Relaxed point defects in MoB3 (R-3m)

Each is one defect in a periodic cell, named by the atoms that it adds and removes. Nearby atoms may have rearranged, and its site needn't be the most stable one. Unless it was free, the lattice is the bulk crystal's, which may come from another functional.

In in place of one Mo atom (B72InMo23), relaxed in r2SCAN:
96
Lattice="0 0 -9.3531 5.2049 9.0152 0 5.2049 -9.0152 0" pbc="T T T"
B 4.332 1.509 -9.346
B 6.078 1.509 -9.346
B 3.473 2.997 -9.346
B 6.937 2.997 -9.346
B 4.346 4.509 -9.346
B 6.064 4.509 -9.346
Mo 2.609 -4.504 -7.812
Mo 7.801 -4.504 -7.812
Mo 5.205 -3.005 -7.781
In 0 0 -7.774
Mo 5.205 -0.007 -7.812
Mo 2.632 1.519 -7.766
Mo 7.778 1.519 -7.766
Mo 5.205 5.977 -7.766
B 3.478 -6.006 -6.235
B 6.932 -6.006 -6.235
B 4.334 -4.512 -6.234
B 6.076 -4.512 -6.234
B 1.743 -3 -6.235
B 3.464 -3.006 -6.234
B 6.946 -3.006 -6.234
B 8.667 -3 -6.235
B 4.335 -1.497 -6.234
B 6.075 -1.497 -6.234
B 3.469 -0.009 -6.235
B 6.94 -0.009 -6.235
B 4.35 1.504 -6.233
B 6.06 1.504 -6.233
B 3.477 3.015 -6.233
B 6.933 3.015 -6.233
B 4.333 4.496 -6.233
B 6.077 4.496 -6.233
B 4.337 -7.507 -6.136
B 6.073 -7.507 -6.136
B 0.872 -1.505 -6.136
B 9.538 -1.505 -6.136
B 1.74 -0.003 -6.136
B 8.67 -0.003 -6.136
Mo 5.205 -3.005 -4.693
Mo 2.627 1.517 -4.697
Mo 7.783 1.517 -4.697
Mo 5.205 3.005 -4.655
Mo 5.205 5.982 -4.697
Mo 5.205 -5.96 -4.624
Mo 2.646 -1.527 -4.624
Mo 7.764 -1.527 -4.624
B 4.329 -4.494 -3.112
B 6.081 -4.494 -3.112
B 3.478 -3.019 -3.112
B 6.932 -3.019 -3.112
B 4.354 -1.502 -3.112
B 6.056 -1.502 -3.112
B 1.743 0.01 -3.142
B 3.488 0.008 -3.122
B 6.922 0.008 -3.122
B 8.667 0.01 -3.142
B 0.88 1.505 -3.142
B 4.335 1.5 -3.103
B 6.074 1.5 -3.103
B 9.53 1.505 -3.142
B 1.751 3.016 -3.122
B 3.467 3.004 -3.103
B 6.943 3.004 -3.103
B 8.659 3.016 -3.122
B 4.336 4.511 -3.103
B 6.073 4.511 -3.103
B 3.468 5.991 -3.122
B 6.942 5.991 -3.122
B 4.342 7.501 -3.142
B 6.068 7.501 -3.142
Mo 0 0 -1.682
Mo 5.205 -6.005 -1.6
Mo 2.607 -1.505 -1.6
Mo 7.803 -1.505 -1.6
Mo 5.205 3.005 -1.568
Mo 2.603 -4.507 -1.539
Mo 5.205 0 -1.539
Mo 2.602 4.508 -1.539
B 4.343 -7.513 -0.076
B 6.067 -7.513 -0.076
B 0.87 -1.498 -0.076
B 9.539 -1.498 -0.076
B 1.732 -0.005 -0.076
B 8.678 -0.005 -0.076
B 4.345 -4.513 -0.009
B 6.065 -4.513 -0.009
B 3.469 -2.996 -0.009
B 6.941 -2.996 -0.009
B 4.329 -1.506 -0.009
B 6.081 -1.506 -0.009
B 3.451 0.012 -0.013
B 6.959 0.012 -0.013
B 1.735 2.982 -0.013
B 8.674 2.982 -0.013
B 3.49 6.021 -0.013
B 6.92 6.021 -0.013

In in place of one B atom (B71InMo24), relaxed in r2SCAN:
96
Lattice="0 0 -9.3531 5.2049 9.0152 0 5.2049 -9.0152 0" pbc="T T T"
B 4.333 -4.524 -9.329
B 6.048 -4.49 -9.34
B 1.734 -2.978 -9.327
B 3.477 -3.015 -9.34
B 6.929 -3.004 -9.335
B 8.664 -3.006 -9.341
B 4.334 -1.532 -9.329
B 6.079 -1.519 -9.335
B 9.512 -1.51 -9.336
B 6.944 -0.017 -9.336
B 8.659 -0.018 -9.333
B 6.101 1.494 -9.34
B 9.484 1.487 -9.341
B 6.923 2.997 -9.332
B 8.657 2.993 -9.336
B 4.343 4.519 -9.35
B 6.059 4.508 -9.344
B 6.895 -5.993 -9.224
B 3.498 -0.071 -9.212
B 4.383 1.505 -9.24
B 3.511 3.017 -9.241
B 5.942 -7.419 -9.147
Mo 7.806 -4.494 -7.77
Mo 5.211 -3.012 -7.764
Mo 5.227 -0.011 -7.766
Mo 10.371 -0.008 -7.788
Mo 7.789 1.486 -7.764
Mo 7.793 4.501 -7.804
Mo 5.199 6.016 -7.776
Mo 2.623 1.509 -7.702
B 1.736 -0.037 -6.275
B 4.344 -7.52 -6.223
B 6.055 -7.523 -6.246
B 6.922 -6.007 -6.217
B 4.325 -4.523 -6.234
B 6.071 -4.521 -6.217
B 3.458 -3.019 -6.232
B 6.948 -3.013 -6.207
B 8.668 -3.009 -6.208
B 0.872 -1.511 -6.238
B 4.338 -1.516 -6.216
B 6.079 -1.509 -6.206
B 3.48 -0.031 -6.228
B 6.945 -0.025 -6.206
B 8.682 -0.021 -6.223
B 4.363 1.487 -6.216
B 6.072 1.487 -6.209
B 3.477 3.003 -6.226
B 6.934 3.002 -6.227
B 8.674 3.001 -6.236
B 4.333 4.494 -6.222
B 6.073 4.491 -6.231
B 6.94 5.993 -6.232
B 4.337 7.507 -6.217
Mo 5.175 -6.008 -4.663
Mo 5.2 -3.027 -4.677
Mo 2.599 -1.539 -4.671
Mo 2.597 1.481 -4.737
Mo 7.81 1.493 -4.676
Mo 5.22 3.003 -4.662
Mo 5.201 5.991 -4.676
Mo 7.813 -1.514 -4.639
B 6.025 -7.55 -3.213
B 6.931 -6.006 -3.178
B 1.688 -0.045 -3.211
B 3.507 -0.039 -3.211
B 4.355 1.471 -3.177
B 3.46 3.003 -3.167
B 4.323 -4.512 -3.103
B 6.063 -4.511 -3.099
B 3.467 -3.025 -3.099
B 6.934 -3.03 -3.104
B 4.358 -1.531 -3.102
B 6.067 -1.52 -3.11
B 6.939 -0.007 -3.103
B 8.681 -0.011 -3.092
B 6.084 1.483 -3.099
B 9.52 1.487 -3.091
B 6.943 2.995 -3.103
B 8.658 2.996 -3.105
B 4.33 4.501 -3.098
B 6.074 4.498 -3.106
B 3.471 5.987 -3.097
B 6.929 5.984 -3.106
B 4.344 7.491 -3.095
B 6.056 7.475 -3.076
Mo 2.626 -1.547 -1.551
Mo 5.178 -6.014 -1.539
Mo 7.793 -4.521 -1.528
Mo 7.785 -1.52 -1.55
Mo 5.225 -0.031 -1.546
Mo 10.385 -0.035 -1.519
Mo 5.206 2.992 -1.541
Mo 7.801 4.499 -1.536
In 2.466 1.3 -1.381
B 6.028 7.464 -0.039
